Relaxed structures: Au(111) on ThO2(110) (fluorite structure)

The metal film is strained to fit the substrate, and the learned potential PET-MAD placed it. DFT then relaxed the substrate's upper half and the film's two nearest planes, with the rest of the film rigid.

The interface (48 Au, 40 O and 20 Th atoms), relaxed in r2SCAN+rVV10:
108
Lattice="0 5.5869 0 -15.8021 0 0 0 0 29.0223" pbc="T T F"
O -13.827 1.315 5.5
O -9.876 1.315 5.5
O -5.926 1.315 5.5
O -1.975 1.315 5.5
O -13.827 4.272 5.5
O -9.876 4.272 5.5
O -5.926 4.272 5.5
O -1.975 4.272 5.5
Th -11.851 0.001 5.588
Th -7.9 0.001 5.588
Th -3.95 0.001 5.588
Th 0.001 0.001 5.588
Th -13.826 2.794 7.338
Th -9.876 2.794 7.338
Th -5.925 2.794 7.338
Th -1.975 2.794 7.338
O -11.851 1.381 7.403
O -7.901 1.381 7.403
O -3.95 1.381 7.403
O 0 1.381 7.403
O -11.851 4.206 7.403
O -7.901 4.206 7.403
O -3.95 4.206 7.403
O 0 4.206 7.403
Th -11.852 0 9.384
Th -7.901 0 9.384
Th -3.951 0 9.384
Th 0 0 9.384
O -13.827 1.397 9.384
O -9.876 1.397 9.384
O -5.926 1.397 9.384
O -1.975 1.397 9.384
O -13.827 4.19 9.384
O -9.876 4.19 9.384
O -5.926 4.19 9.384
O -1.975 4.19 9.384
O -15.79 1.386 11.387
O -11.868 1.389 11.358
O -7.897 1.382 11.353
O -3.941 1.388 11.351
Th -13.821 2.796 11.427
Th -9.871 2.787 11.404
Th -5.926 2.785 11.405
Th -1.978 2.793 11.42
O -15.792 4.2 11.381
O -11.864 4.191 11.355
O -7.895 4.194 11.358
O -3.946 4.19 11.351
Th -0.012 0.002 13.224
O -9.869 1.307 13.24
Th -11.813 5.583 13.194
Th -7.899 5.575 13.201
Th -3.967 5.579 13.189
O -5.925 1.297 13.251
O -1.991 1.337 13.301
O -9.882 4.245 13.255
O -5.914 4.228 13.283
O -13.813 4.265 13.328
O -1.98 4.265 13.285
O -13.803 1.352 13.354
Au -13.376 1.511 15.901
Au -5.453 3.038 15.901
Au -2.782 1.537 15.985
Au -10.714 2.983 15.963
Au -13.379 4.281 15.951
Au -2.773 4.31 16.031
Au -5.445 0.247 16.134
Au -0.192 2.914 16.096
Au -10.656 0.192 16.165
Au -8.063 1.596 16.162
Au -8.065 4.365 16.205
Au -0.173 0.124 16.286
Au -14.201 0.139 18.449
Au -3.707 0.145 18.418
Au -11.688 1.575 18.397
Au -14.265 2.927 18.405
Au -3.764 2.933 18.368
Au -11.672 4.34 18.402
Au -9.004 0.169 18.51
Au -1.133 1.548 18.49
Au -6.35 1.594 18.468
Au -9.07 2.957 18.473
Au -1.124 4.311 18.498
Au -6.327 4.36 18.465
Au -12.568 0.148 20.785
Au -7.301 0.148 20.785
Au -2.033 0.148 20.785
Au -15.202 1.545 20.785
Au -9.934 1.545 20.785
Au -4.667 1.545 20.785
Au -12.568 2.942 20.785
Au -7.301 2.942 20.785
Au -2.033 2.942 20.785
Au -15.202 4.338 20.785
Au -9.934 4.338 20.785
Au -4.667 4.338 20.785
Au -10.812 0.148 23.152
Au -5.545 0.148 23.152
Au -0.278 0.148 23.152
Au -13.446 1.545 23.152
Au -8.179 1.545 23.152
Au -2.911 1.545 23.152
Au -10.812 2.942 23.152
Au -5.545 2.942 23.152
Au -0.278 2.942 23.152
Au -13.446 4.338 23.152
Au -8.179 4.338 23.152
Au -2.911 4.338 23.152

The substrate's slab alone (40 O and 20 Th atoms), relaxed in r2SCAN+rVV10:
60
Lattice="0 5.5869 0 -15.8021 0 0 0 0 29.0223" pbc="T T F"
O -13.827 1.315 5.5
O -9.876 1.315 5.5
O -5.926 1.315 5.5
O -1.975 1.315 5.5
O -13.827 4.272 5.5
O -9.876 4.272 5.5
O -5.926 4.272 5.5
O -1.975 4.272 5.5
Th -11.851 0.001 5.588
Th -7.9 0.001 5.588
Th -3.95 0.001 5.588
Th 0.001 0.001 5.588
Th -13.826 2.794 7.338
Th -9.876 2.794 7.338
Th -5.925 2.794 7.338
Th -1.975 2.794 7.338
O -11.851 1.381 7.403
O -7.901 1.381 7.403
O -3.95 1.381 7.403
O 0 1.381 7.403
O -11.851 4.206 7.403
O -7.901 4.206 7.403
O -3.95 4.206 7.403
O 0 4.206 7.403
Th -11.852 0 9.384
Th -7.901 0 9.384
Th -3.951 0 9.384
Th 0 0 9.384
O -13.827 1.397 9.384
O -9.876 1.397 9.384
O -5.926 1.397 9.384
O -1.975 1.397 9.384
O -13.827 4.19 9.384
O -9.876 4.19 9.384
O -5.926 4.19 9.384
O -1.975 4.19 9.384
O -11.851 1.381 11.366
O -7.901 1.381 11.366
O -3.95 1.381 11.366
O 0 1.381 11.366
Th -13.826 2.794 11.431
Th -9.876 2.794 11.431
Th -5.925 2.794 11.431
Th -1.974 2.794 11.431
O -11.851 4.206 11.367
O -7.901 4.206 11.367
O -3.95 4.206 11.367
O 0 4.206 11.367
Th -11.851 0.001 13.182
Th -7.9 0.001 13.182
Th -3.949 0.001 13.182
Th 0.001 0.001 13.182
O -13.827 1.317 13.27
O -9.876 1.317 13.27
O -5.926 1.317 13.27
O -1.975 1.317 13.27
O -13.827 4.273 13.27
O -9.876 4.273 13.27
O -5.926 4.273 13.27
O -1.975 4.273 13.27

The strained film alone (48 Au atoms), relaxed in r2SCAN+rVV10:
48
Lattice="0 5.5869 0 -15.8021 0 0 0 0 29.0223" pbc="T T F"
Au -10.64 0.158 15.57
Au -5.373 0.158 15.57
Au -0.105 0.158 15.57
Au -13.274 1.555 15.57
Au -8.006 1.555 15.57
Au -2.739 1.555 15.57
Au -10.64 2.951 15.57
Au -5.373 2.951 15.57
Au -0.105 2.951 15.57
Au -13.274 4.348 15.57
Au -8.006 4.348 15.57
Au -2.739 4.348 15.57
Au -14.209 0.157 17.937
Au -8.941 0.157 17.937
Au -3.674 0.157 17.937
Au -11.575 1.554 17.937
Au -6.308 1.554 17.937
Au -1.04 1.554 17.937
Au -14.209 2.95 17.937
Au -8.941 2.95 17.937
Au -3.674 2.95 17.937
Au -11.575 4.347 17.937
Au -6.308 4.347 17.937
Au -1.04 4.347 17.937
Au -12.499 0.158 20.259
Au -7.231 0.158 20.259
Au -1.964 0.158 20.259
Au -15.132 1.555 20.259
Au -9.865 1.555 20.259
Au -4.598 1.555 20.259
Au -12.499 2.952 20.259
Au -7.231 2.952 20.259
Au -1.964 2.952 20.259
Au -15.132 4.348 20.259
Au -9.865 4.348 20.259
Au -4.598 4.348 20.259
Au -10.743 0.158 22.626
Au -5.476 0.158 22.626
Au -0.208 0.158 22.626
Au -13.377 1.555 22.626
Au -8.109 1.555 22.626
Au -2.842 1.555 22.626
Au -10.743 2.952 22.626
Au -5.476 2.952 22.626
Au -0.208 2.952 22.626
Au -13.377 4.348 22.626
Au -8.109 4.348 22.626
Au -2.842 4.348 22.626
